Relaxed structures: I-42d CdGeAs2(110) on I-42d CuInSe2(110)

1 cell of CdGeAs2(110) on 1 of CuInSe2(110), with [1-11] along [1-11]; the film is strained by +3.1% and −2.9% in the plane and −0.5% along its normal. The learned potential PET-MAD placed the film on the substrate, for up to three pairs of terminations. DFT then relaxed up to 6 Å on each side of the interface, with the rest of the substrate held and the rest of the film rigid, and the same atoms of each slab alone.

The interface (22 As, 11 Cd, 11 Cu, 11 Ge, 11 In and 22 Se atoms), relaxed in r2SCAN+rVV10:
88
Lattice="7.1032 0 0 -2.3901 6.689 0 0 0 57.6" pbc="T T F"
Se 2.552 0.927 6.722
Se 4.715 4.078 6.889
Cu 2.667 3.074 7.611
In -1.908 6.515 7.594
Cu 3.309 0.126 8.831
Se 1.193 4.343 8.935
In 5.916 3.265 9.036
Se 5.732 0.689 9.167
Se 2.285 0.762 10.935
Cu 4.705 6.684 11.042
In 2.359 3.377 11.058
Se 4.801 4.273 11.193
Se 5.988 0.937 12.983
In 3.552 0 13.107
Cu -1.195 3.345 13.107
Se 1.099 4.08 13.23
Se 4.65 4.08 15.029
In 0 0 15.152
Cu 2.357 3.345 15.152
Se 2.436 0.937 15.276
Se 1.241 4.282 17.075
Cu 3.552 0 17.198
In -1.195 3.345 17.198
Se 5.845 0.735 17.322
Se 2.294 0.735 19.12
Cu 0 0 19.244
In 2.357 3.345 19.244
Se 4.793 4.282 19.367
Se 5.988 0.937 21.166
In 3.552 0 21.289
Cu -1.195 3.345 21.289
Se 1.099 4.08 21.413
Se 4.637 4.098 23.171
In 0.003 0.015 23.344
Cu 2.364 3.324 23.311
Se 2.45 0.932 23.485
Se 1.24 4.311 25.19
In -1.173 3.352 25.298
Cu 3.548 0.032 25.455
Se 5.869 0.764 25.53
Se 2.352 0.803 27.408
In 2.291 3.461 27.421
Se 4.726 4.387 27.354
Cu 0.01 0.125 27.531
As 5.858 0.818 29.403
Ge 3.503 0.082 29.488
As 1.068 4.387 29.481
Cd 5.776 3.413 29.629
As 2.216 0.927 31.396
Ge 6.989 0.19 31.497
Cd 2.211 3.527 31.652
As 4.641 4.45 31.726
As 5.892 1.098 33.504
Cd 3.423 0.229 33.64
Ge 5.781 3.526 33.671
As 0.976 4.3 33.811
As 4.542 4.27 35.636
Cd 6.964 0.195 35.752
Ge 2.224 3.535 35.753
As 2.311 1.107 35.869
As 1.117 4.453 37.732
Ge 3.419 0.192 37.848
Cd 5.77 3.539 37.851
As 5.737 0.926 37.967
As 2.185 0.926 39.829
Ge 6.97 0.191 39.946
Cd 2.217 3.539 39.945
As 4.668 4.452 40.062
As 5.864 1.109 41.925
Cd 3.413 0.195 42.044
Ge 5.775 3.536 42.041
As 0.99 4.27 42.16
As 4.542 4.27 44.023
Cd 6.964 0.195 44.139
Ge 2.224 3.535 44.139
As 2.311 1.107 44.255
As 1.118 4.452 46.143
Ge 3.439 0.207 46.221
Cd 5.768 3.517 46.214
As 5.773 0.905 46.353
As 2.194 0.979 48.171
Ge 7.01 0.136 48.353
Cd 2.127 3.595 48.46
As 4.648 4.384 48.457
Ge -0.832 3.385 49.942
Cd 1.353 6.615 49.974
As 6.115 1.023 50.445
As 1.113 4.201 50.885

The strained slab of I-42d CdGeAs2(110) alone (22 As, 11 Cd and 11 Ge atoms), relaxed in r2SCAN+rVV10:
44
Lattice="7.1032 0 0 -2.3901 6.689 0 0 0 35.84" pbc="T T F"
As 1.238 4.39 6.954
As 5.907 0.716 7.441
Cd -0.94 3.322 7.882
Ge 1.335 6.475 7.949
As 2.244 1.004 9.409
Cd 2.157 3.661 9.382
Ge -0.057 0.183 9.527
As 4.657 4.439 9.693
As 5.912 1.093 11.512
Cd 3.452 0.217 11.648
Ge 5.787 3.521 11.653
As 1.005 4.275 11.721
As 4.557 4.283 13.61
Cd 6.979 0.207 13.726
Ge 2.239 3.548 13.727
As 2.327 1.12 13.843
As 1.133 4.466 15.706
Ge 3.434 0.204 15.822
Cd 5.786 3.551 15.826
As 5.753 0.938 15.941
As 2.201 0.938 17.804
Ge 6.986 0.203 17.92
Cd 2.233 3.552 17.92
As 4.683 4.464 18.037
As 5.879 1.121 19.899
Cd 3.429 0.207 20.019
Ge 5.791 3.549 20.015
As 1.006 4.283 20.134
As 4.557 4.283 21.997
Cd 6.979 0.207 22.113
Ge 2.239 3.548 22.114
As 2.327 1.12 22.23
As 1.133 4.465 24.117
Ge 3.454 0.219 24.196
Cd 5.784 3.53 24.188
As 5.789 0.918 24.327
As 2.209 0.991 26.145
Ge 7.026 0.148 26.328
Cd 2.142 3.607 26.435
As 4.664 4.396 26.431
Ge -0.816 3.398 27.916
Cd 1.369 6.628 27.949
As 6.131 1.036 28.419
As 1.129 4.214 28.859
